Relaxed crystal structures

KInBr3 (P-3), relaxed in r2SCAN+rVV10:
{"group": "P-3", "cell": {"a": 8.471, "c": 10.734}, "sites": [["K", "2c", 0, 0, 0.237], ["K", "2d", "1/3", "2/3", 0.3716], ["In", "2d", "1/3", "2/3", 0.7427], ["In", "2d", "1/3", "2/3", 0.9969], ["Br", "6g", 0.0859, 0.39, 0.1243], ["Br", "6g", 0.096, 0.3808, 0.6193]]}

Rb2InBr5 (Cmcm), relaxed in r2SCAN+rVV10:
{"group": "Cmcm", "cell": {"a": 11.856, "b": 9.507, "c": 10.49}, "sites": [["In", "4a", 0, 0, 0], ["Br", "4c", 0, 0.0915, 0.25], ["Br", "8e", 0.2268, 0, 0], ["Br", "8f", 0, 0.2686, 0.943], ["Rb", "8g", 0.2627, 0.2551, 0.25]]}

RbSr2InBr6 (Pmn21), relaxed in r2SCAN+rVV10:
{"group": "Pmn2_1", "cell": {"a": 11.324, "b": 8.458, "c": 7.546}, "sites": [["Sr", "4b", 0.2482, 0.7523, 0.5], ["In", "2a", 0, 0.8399, 0.9672], ["Rb", "2a", 0, 0.3426, 0.5357], ["Br", "2a", 0, 0.2069, 0.1163], ["Br", "2a", 0, 0.7117, 0.3568], ["Br", "4b", 0.1968, 0.0679, 0.6656], ["Br", "4b", 0.1875, 0.5632, 0.8293]]}

RbCa2InI6 (Pmn21), relaxed in r2SCAN+rVV10:
{"group": "Pmn2_1", "cell": {"a": 11.775, "b": 8.73, "c": 7.907}, "sites": [["Ca", "4b", 0.2482, 0.7488, 0.5], ["In", "2a", 0, 0.8556, 0.9573], ["Rb", "2a", 0, 0.3473, 0.5425], ["I", "2a", 0, 0.2227, 0.1097], ["I", "2a", 0, 0.7286, 0.3693], ["I", "4b", 0.1968, 0.0585, 0.679], ["I", "4b", 0.1943, 0.5673, 0.831]]}

Rb2LuInBr6 (P21/c), relaxed in r2SCAN+rVV10:
{"group": "P2_1/n", "cell": {"a": 7.542, "b": 8.472, "c": 11.207, "beta": 92.32}, "sites": [["Lu", "2a", 0, 0, 0], ["In", "2d", 0, 0, 0.5], ["Rb", "4e", 0.5432, 0.908, 0.2524], ["Br", "4e", 0.1163, 0.0343, 0.2324], ["Br", "4e", 0.6961, 0.1634, 0.0469], ["Br", "4e", 0.1556, 0.2825, 0.9437]]}

K2LuInBr6 (Pc), relaxed in r2SCAN+rVV10:
{"group": "Pn", "cell": {"a": 7.367, "b": 8.406, "c": 10.916, "beta": 93.78}, "sites": [["Lu", "2a", 0, 0.7493, 0], ["K", "2a", -0.0079, 0.7451, 0.4961], ["In", "2a", 0.5338, 0.6622, 0.2352], ["K", "2a", 0.4556, 0.8432, 0.753], ["Br", "2a", 0.1418, 0.8071, 0.2346], ["Br", "2a", 0.8616, 0.6949, 0.7657], ["Br", "2a", 0.6952, 0.9195, 0.0516], ["Br", "2a", 0.3167, 0.5963, 0.9571], ["Br", "2a", 0.15, 0.0291, 0.9262], ["Br", "2a", 0.8511, 0.4676, 0.0716]]}

Rb2LuInBr6 (Pc), relaxed in r2SCAN+rVV10:
{"group": "Pn", "cell": {"a": 7.431, "b": 8.747, "c": 11.08, "beta": 95.08}, "sites": [["Lu", "2a", 0, 0.7495, 0], ["Rb", "2a", 0.9863, 0.7471, 0.4898], ["In", "2a", 0.5338, 0.6659, 0.2266], ["Rb", "2a", 0.4538, 0.8371, 0.749], ["Br", "2a", 0.1528, 0.8169, 0.2285], ["Br", "2a", 0.8693, 0.6782, 0.7688], ["Br", "2a", 0.6944, 0.9102, 0.0461], ["Br", "2a", 0.3163, 0.6009, 0.9676], ["Br", "2a", 0.1362, 0.0178, 0.9189], ["Br", "2a", 0.8493, 0.4847, 0.0788]]}

RbSr2InBr6 (P21/m), relaxed in r2SCAN+rVV10:
{"group": "P2_1/m", "cell": {"a": 8.909, "b": 11.171, "c": 7.441, "beta": 107.48}, "sites": [["Sr", "2a", 0, 0, 0], ["Sr", "2b", 0.5, 0, 0], ["In", "2e", 0.1288, 0.25, 0.5183], ["Rb", "2e", 0.623, 0.25, 0.5], ["Br", "2e", 0.9722, 0.25, 0.8431], ["Br", "2e", 0.4506, 0.25, 0.8483], ["Br", "4f", 0.3205, 0.0525, 0.2795], ["Br", "4f", 0.8197, 0.0547, 0.2799]]}

Rb2LuInBr6 (P21), relaxed in r2SCAN+rVV10:
{"group": "P2_1", "cell": {"a": 7.442, "b": 8.727, "c": 11.001, "beta": 95.03}, "sites": [["Lu", "2a", 0.7741, 0, 0.746], ["Rb", "2a", 0.7242, -0.0148, 0.2161], ["In", "2a", 0.2888, 0.9084, 0.9685], ["Rb", "2a", 0.2155, 0.084, 0.4915], ["Br", "2a", 0.9322, 0.078, 0.9731], ["Br", "2a", 0.6466, 0.9517, 0.5097], ["Br", "2a", 0.4607, 0.1412, 0.7941], ["Br", "2a", 0.0822, 0.8341, 0.7105], ["Br", "2a", 0.9195, 0.2691, 0.6719], ["Br", "2a", 0.6317, 0.7299, 0.8218]]}

Rb2LuInBr6 (P1), relaxed in r2SCAN+rVV10:
{"group": "P1", "cell": {"a": 7.543, "b": 8.544, "c": 11.08, "alpha": 89.75, "beta": 93.95, "gamma": 89.74}, "sites": [["Lu", "1a", 0, 0, 0], ["Lu", "1a", 0.4565, 0.5087, 0.5015], ["In", "1a", -0.0404, -0.0088, 0.4847], ["Rb", "1a", 0.4911, 0.4978, 0.0175], ["In", "1a", 0.5263, 0.9146, 0.24], ["Rb", "1a", 0.4405, 0.0937, 0.7415], ["Rb", "1a", 0.934, 0.4019, 0.2617], ["Rb", "1a", 0.0102, 0.5911, 0.7541], ["Br", "1a", 0.1438, 0.0493, 0.2318], ["Br", "1a", 0.8729, 0.9685, 0.7634], ["Br", "1a", 0.3247, 0.582, 0.2732], ["Br", "1a", 0.5842, 0.4659, 0.7351], ["Br", "1a", 0.6939, 0.1538, 0.0527], ["Br", "1a", 0.3043, 0.8434, 0.9545], ["Br", "1a", 0.7658, 0.6613, 0.4591], ["Br", "1a", 0.1604, 0.3363, 0.5467], ["Br", "1a", 0.1401, 0.2815, 0.9375], ["Br", "1a", 0.8532, 0.721, 0.063], ["Br", "1a", 0.2982, 0.7849, 0.569], ["Br", "1a", 0.6039, 0.2325, 0.4297]]}

RbCa2InI6 (P21/m), relaxed in r2SCAN+rVV10:
{"group": "P2_1/m", "cell": {"a": 9.069, "b": 11.702, "c": 7.873, "beta": 106.71}, "sites": [["Ca", "2a", 0, 0, 0], ["Ca", "2b", 0.5, 0, 0], ["In", "2e", 0.135, 0.25, 0.5388], ["Rb", "2e", 0.6246, 0.25, 0.4979], ["I", "2e", 0.9702, 0.25, 0.8652], ["I", "2e", 0.4637, 0.25, 0.8677], ["I", "4f", 0.3174, 0.0522, 0.2743], ["I", "4f", 0.8202, 0.0486, 0.2768]]}

RbCa2InI6 (P21/m), relaxed in r2SCAN+rVV10:
{"group": "P2_1/m", "cell": {"a": 10.268, "b": 4.587, "c": 16.847, "beta": 90.05}, "sites": [["Ca", "2e", 0.1765, 0.25, 0.049], ["Ca", "2e", 0.6662, 0.25, 0.4422], ["In", "2e", 0.4332, 0.25, 0.8182], ["Rb", "2e", 0.9257, 0.25, 0.6791], ["I", "2e", 0.3109, 0.25, 0.2114], ["I", "2e", 0.7893, 0.25, 0.279], ["I", "2e", 0.1615, 0.25, 0.4897], ["I", "2e", 0.6575, 0.25, 0.0223], ["I", "2e", 0.0119, 0.25, 0.8918], ["I", "2e", 0.5261, 0.25, 0.6093]]}
